Relaxed surfaces of VCu3O4 (I-42m)

Miller indices refer to the conventional cell with roughly a = 4.5 Å, c = 8.9 Å. A slab's termination, or an adsorbate's site, needn't be the most stable one. Unless it was free, the lattice is the bulk crystal's, which may come from another functional.

A (110) slab (12 Cu, 16 O and 4 V atoms), relaxed in r2SCAN+rVV10 with the first 12 atoms held:
32
Lattice="5.4735 0 0 -1.7443 5.1882 0 0 0 27.3388" pbc="T T F"
Cu 0 0 12.072
O 0.204 2.017 12.072
V 1.865 2.594 12.072
O 1.882 4.352 12.072
O 2.686 2.004 13.51
Cu 2.737 0 13.669
Cu -0.872 2.594 13.669
O -0.923 4.598 13.829
V 0 0 15.267
O 0.018 1.758 15.267
Cu 1.865 2.594 15.267
O 2.069 4.611 15.267
O 3.902 4.268 7.241
Cu -0.683 2.867 7.854
O 0.413 1.587 8.453
V 3.559 5.128 8.661
O 1.891 4.874 8.988
Cu 1.474 3.025 9.119
O -1.086 4.74 10.187
Cu 2.563 0.091 10.639
O 2.73 2.092 10.642
Cu -0.758 2.956 10.72
Cu 2.851 0.362 16.619
Cu 4.427 2.686 16.7
O -0.879 4.686 16.697
O 2.523 2.146 17.152
Cu 5.083 0.431 18.22
O 0.026 2.28 18.351
V 1.694 2.534 18.678
O 2.278 4.182 18.885
Cu 2.926 0.273 19.485
O 2.037 1.674 20.098

A (110) slab (12 Cu, 16 O and 4 V atoms), relaxed in r2SCAN+rVV10 with the first 12 atoms held:
32
Lattice="5.4735 0 0 -1.7443 5.1882 0 0 0 27.1789" pbc="T T F"
Cu 0 0 12.072
O 0.204 2.017 12.072
V 1.865 2.594 12.072
O 1.882 4.352 12.072
O 2.686 2.004 13.51
Cu 2.737 0 13.669
Cu -0.872 2.594 13.669
O -0.923 4.598 13.829
V 0 0 15.267
O 0.018 1.758 15.267
Cu 1.865 2.594 15.267
O 2.069 4.611 15.267
O -0.457 4.263 7.609
Cu 2.921 0.272 7.744
Cu 4.402 2.333 7.744
Cu 2.214 2.343 8.716
O 0.4 1.534 8.83
O 2.403 4.32 8.83
V -1.388 4.932 8.895
Cu 3.067 0.035 10.281
Cu 4.674 2.27 10.281
O -0.691 4.431 10.413
O 2.756 1.954 10.745
O -0.872 4.561 16.603
O 2.78 1.936 16.881
Cu -0.762 2.661 17.034
Cu 0.965 5.062 17.034
V 2.018 2.484 18.431
O 0.356 1.935 18.474
O 2.009 4.234 18.474
Cu 4.554 0.661 18.906
O 2.981 1.792 19.572

A (112) slab (12 Cu, 16 O and 4 V atoms), relaxed in r2SCAN+rVV10 with the first 12 atoms held:
32
Lattice="5.4735 0 0 0 6.3894 0 0 0 24.6902" pbc="T T F"
V 1.744 0 10.464
Cu 4.481 1.597 10.464
Cu 1.744 3.195 10.464
Cu 4.481 4.792 10.464
O 1.727 0 12.222
O 4.532 1.757 12.468
O 1.54 3.195 12.482
O 4.532 4.632 12.468
Cu 5.353 0 13.059
Cu 2.616 1.597 13.059
V 5.353 3.195 13.059
Cu 2.616 4.792 13.059
O 3.106 1.792 7.133
O 3.106 4.597 7.133
Cu 3.115 0 7.257
O 0.106 3.195 7.418
V 3.917 3.195 7.802
Cu 1.407 1.832 8.041
Cu 1.407 4.557 8.041
O 3.702 3.195 9.548
O 0.909 1.442 9.87
O 0.909 4.948 9.87
O 3.405 0 9.994
O 5.248 3.195 14.831
O 0.045 0 15.126
O 2.915 1.368 15.178
Cu 1.028 1.77 15.215
Cu 1.028 4.619 15.215
O 2.915 5.021 15.178
Cu 3.107 3.195 15.297
V 3.874 0 15.822
O 3.954 0 17.406

A (213) slab (21 Cu, 28 O and 7 V atoms), relaxed in r2SCAN+rVV10 with the first 22 atoms held:
56
Lattice="5.4735 0 0 1.8646 9.9289 0 0 0 27.2179" pbc="T T F"
O 6.397 6.354 11.37
V 1.744 4.812 11.564
O 3.591 8.114 11.591
Cu 4.481 6.354 11.981
O 6.397 9.746 12.288
Cu 1.744 7.896 12.399
O 1.54 1.201 12.677
Cu 4.481 9.438 12.816
O 4.532 2.592 13.039
V 5.353 1.051 13.233
O 1.727 4.353 13.261
Cu 2.616 2.592 13.651
O 4.532 5.985 13.957
Cu 5.353 4.134 14.068
O 1.54 7.369 14.346
Cu 2.616 5.676 14.485
O 4.532 8.76 14.708
O 5.336 0.591 14.93
V 5.353 7.218 14.903
Cu 2.616 8.76 15.32
O 2.667 2.223 15.627
Cu 3.489 0.373 15.737
O 3.256 1.098 7.344
Cu 1.488 1.31 7.823
O 5.59 2.555 7.814
O 3.101 3.88 8.017
V 3.946 2.331 8.246
Cu 3.065 5.62 8.484
O 2.989 7.396 8.8
Cu 1.424 3.661 8.92
O 5.407 8.588 9.515
Cu 6.764 7.217 9.649
O 1.214 0.242 9.696
O 3.892 1.752 9.946
V 3.745 8.561 9.881
Cu 6.701 9.879 10.103
Cu 2.03 1.881 10.708
O 0.809 3.559 10.731
Cu 4.242 3.266 11.103
O 3.413 4.984 11.127
O 5.125 3.528 15.988
Cu 1.028 4.662 16.43
O 2.825 5.106 16.469
Cu 0.564 1.114 16.555
V 3.493 3.447 16.569
O 5.376 6.684 16.592
Cu 3.44 6.915 17.096
Cu 6.616 7.906 17.408
O 5.221 9.415 17.764
Cu 4.124 1.161 18.236
O 3.623 3.062 18.288
O 0.689 1.031 18.435
O 2.705 8.071 18.39
Cu 1.976 2.32 18.525
V 3.702 9.492 18.737
O 4.101 9.492 20.27

A (101) slab (18 Cu, 24 O and 6 V atoms), relaxed in r2SCAN+rVV10 with the first 18 atoms held:
48
Lattice="5.4735 0 0 -1.7443 8.2305 0 0 0 26.6428" pbc="T T F"
Cu 3.609 3.325 11.308
Cu 0 7.44 11.308
O 0.923 0.946 11.957
O 2.788 5.061 11.957
Cu 4.481 0.45 12.315
Cu 0.872 4.565 12.315
O 3.405 2.053 12.874
O -0.204 6.169 12.874
V 1.744 1.69 13.321
V 3.609 5.805 13.321
O 0.923 3.178 13.769
O 2.788 7.293 13.769
Cu 4.481 2.93 14.328
Cu 0.872 7.045 14.328
O 1.727 0.582 14.686
O 3.591 4.697 14.686
Cu 5.353 0.055 15.335
Cu 1.744 4.17 15.335
O -0.708 4.167 7.915
O 2.615 0.03 7.989
Cu 1.709 6.633 8.084
O 5.134 1.173 8.647
Cu 3.211 3.521 8.678
O 1.845 4.945 8.771
Cu -1.133 7.812 8.811
V 0.135 4.726 9.241
V 3.536 0.777 9.258
O 2.612 2.172 9.832
O -0.639 6.241 9.754
Cu 0.617 1.781 10.201
Cu 2.9 6.335 10.332
O 0.056 3.695 10.672
O 1.825 7.949 10.699
O 4.354 1.707 15.941
O 0.879 5.866 15.951
Cu -0.985 5.771 16.294
Cu 2.48 1.046 16.445
O 1.361 2.748 16.776
O 3.118 6.956 16.943
V -0.287 2.357 17.356
V 1.467 6.655 17.47
Cu -0.93 7.812 17.859
O 4.117 3.67 17.974
Cu 2.205 3.949 18.013
O 0.878 8.189 18.032
O -0.13 1.19 18.508
Cu -0.089 4.806 18.577
O 1.547 5.577 18.861
